Relaxed structures: CdSe/Cd0.125Mg0.875Se on Zn0.125Cd0.875Se(001)

Each layer is strained to the substrate's lattice, and an alloy is one quasirandom cell.

Bulk Cd0.125Mg0.875Se, strained in its (001) plane (2 Cd, 14 Mg and 16 Se atoms), relaxed in r2SCAN+rVV10:
32
Lattice="8.5659 0 0 0 8.5659 0 0 0 11.6091" pbc="T T T"
Mg 4.282 0.001 0.694
Mg 0.001 4.285 0.738
Mg 4.278 4.285 0.698
Cd 0.017 8.55 0.706
Se 6.414 4.35 2.14
Se 2.148 4.282 2.171
Se 6.377 8.513 2.177
Se 2.203 8.554 2.216
Mg 2.141 2.145 3.621
Cd 6.415 2.158 3.636
Mg 2.159 6.405 3.648
Mg 6.425 6.423 3.674
Se 0.049 2.143 5.121
Se 4.224 2.145 5.132
Se 0.012 6.424 5.092
Se 4.285 6.422 5.109
Mg 4.282 0 6.549
Mg 0.001 4.286 6.548
Mg 4.282 4.284 6.549
Mg 0.001 8.564 6.545
Se 2.14 0.002 7.989
Se 6.425 0.004 7.981
Se 2.145 4.283 7.981
Se 6.42 4.282 7.973
Mg 2.14 2.145 9.423
Mg 6.41 2.147 9.418
Mg 2.155 6.423 9.41
Mg 6.408 6.423 9.412
Se 8.558 2.194 10.843
Se 0.002 6.36 10.818
Se 4.279 2.144 10.872
Se 4.279 6.426 10.864

A superlattice of the two layers (28 Cd, 20 Mg and 48 Se atoms), relaxed in r2SCAN:
96
Lattice="8.5659 0 0 0 8.5659 0 0 0 36.0074" pbc="T T T"
Cd 0.006 4.295 0.784
Cd 4.278 4.294 0.8
Cd 0.005 8.554 0.779
Cd 4.277 8.555 0.786
Se 6.43 4.285 2.336
Se 2.139 8.559 2.346
Se 6.427 8.563 2.329
Se 2.137 4.29 2.353
Cd 2.14 2.14 3.89
Cd 6.427 2.139 3.884
Cd 2.14 6.426 3.903
Cd 6.426 6.426 3.889
Se 4.286 2.141 5.438
Se 8.564 2.141 5.441
Se 4.287 6.425 5.445
Se 8.562 6.425 5.447
Cd 4.284 0.002 6.993
Cd 8.565 0.002 6.994
Cd 4.284 4.281 6.993
Cd 8.565 4.281 6.994
Se 2.142 0 8.544
Se 6.425 0 8.546
Se 2.142 4.283 8.545
Se 6.425 4.283 8.548
Cd 2.14 2.14 10.096
Cd 6.426 2.14 10.097
Cd 2.14 6.425 10.097
Cd 6.426 6.426 10.097
Se 4.284 2.136 11.645
Se 4.283 6.429 11.647
Se 0 2.139 11.651
Se 0 6.426 11.653
Cd 4.284 0.001 13.204
Cd 8.564 0.001 13.208
Cd 4.285 4.281 13.188
Cd 8.565 4.281 13.201
Se 2.149 4.277 14.741
Se 6.418 4.28 14.748
Se 2.143 0.004 14.759
Se 6.423 0.001 14.765
Cd 2.154 2.148 16.31
Cd 6.413 2.147 16.314
Cd 2.156 6.416 16.293
Cd 6.41 6.417 16.307
Se 0.008 6.362 17.833
Se 4.281 2.144 17.895
Se 0.002 2.195 17.854
Se 4.276 6.424 17.879
Mg 0.011 4.286 19.335
Mg 4.272 4.29 19.311
Cd 0.018 8.553 19.316
Mg 4.273 8.562 19.303
Se 6.42 4.346 20.729
Se 2.146 4.286 20.775
Se 6.37 8.51 20.777
Se 2.204 8.561 20.826
Mg 2.145 2.151 22.221
Cd 6.416 2.157 22.234
Mg 2.151 6.411 22.239
Mg 6.422 6.416 22.255
Se 0.055 2.144 23.716
Se 4.223 2.146 23.729
Se 0.005 6.423 23.673
Se 4.283 6.42 23.687
Mg 0.004 4.293 25.127
Mg 4.28 4.292 25.129
Mg 0.004 8.557 25.123
Mg 4.279 8.558 25.127
Se 6.422 4.282 26.548
Se 6.425 0.001 26.555
Se 2.145 4.286 26.556
Se 2.141 8.564 26.565
Mg 2.149 2.146 27.986
Mg 6.414 2.145 27.986
Mg 2.153 6.421 27.981
Mg 6.412 6.421 27.983
Se 4.281 2.144 29.437
Se -0.001 2.196 29.396
Se 0.004 6.363 29.378
Se 4.278 6.424 29.426
Mg 0.009 4.287 30.888
Mg 4.272 4.289 30.868
Cd 0.017 8.554 30.87
Mg 4.274 8.563 30.859
Se 2.145 4.286 32.329
Se 6.419 4.348 32.283
Se 6.37 8.509 32.33
Se 2.202 8.561 32.378
Mg 2.144 2.152 33.77
Cd 6.414 2.158 33.781
Mg 2.152 6.41 33.789
Mg 6.422 6.415 33.807
Se 0.052 2.144 35.249
Se 0.007 6.423 35.206
Se 4.283 6.417 35.224
Se 4.223 2.149 35.267
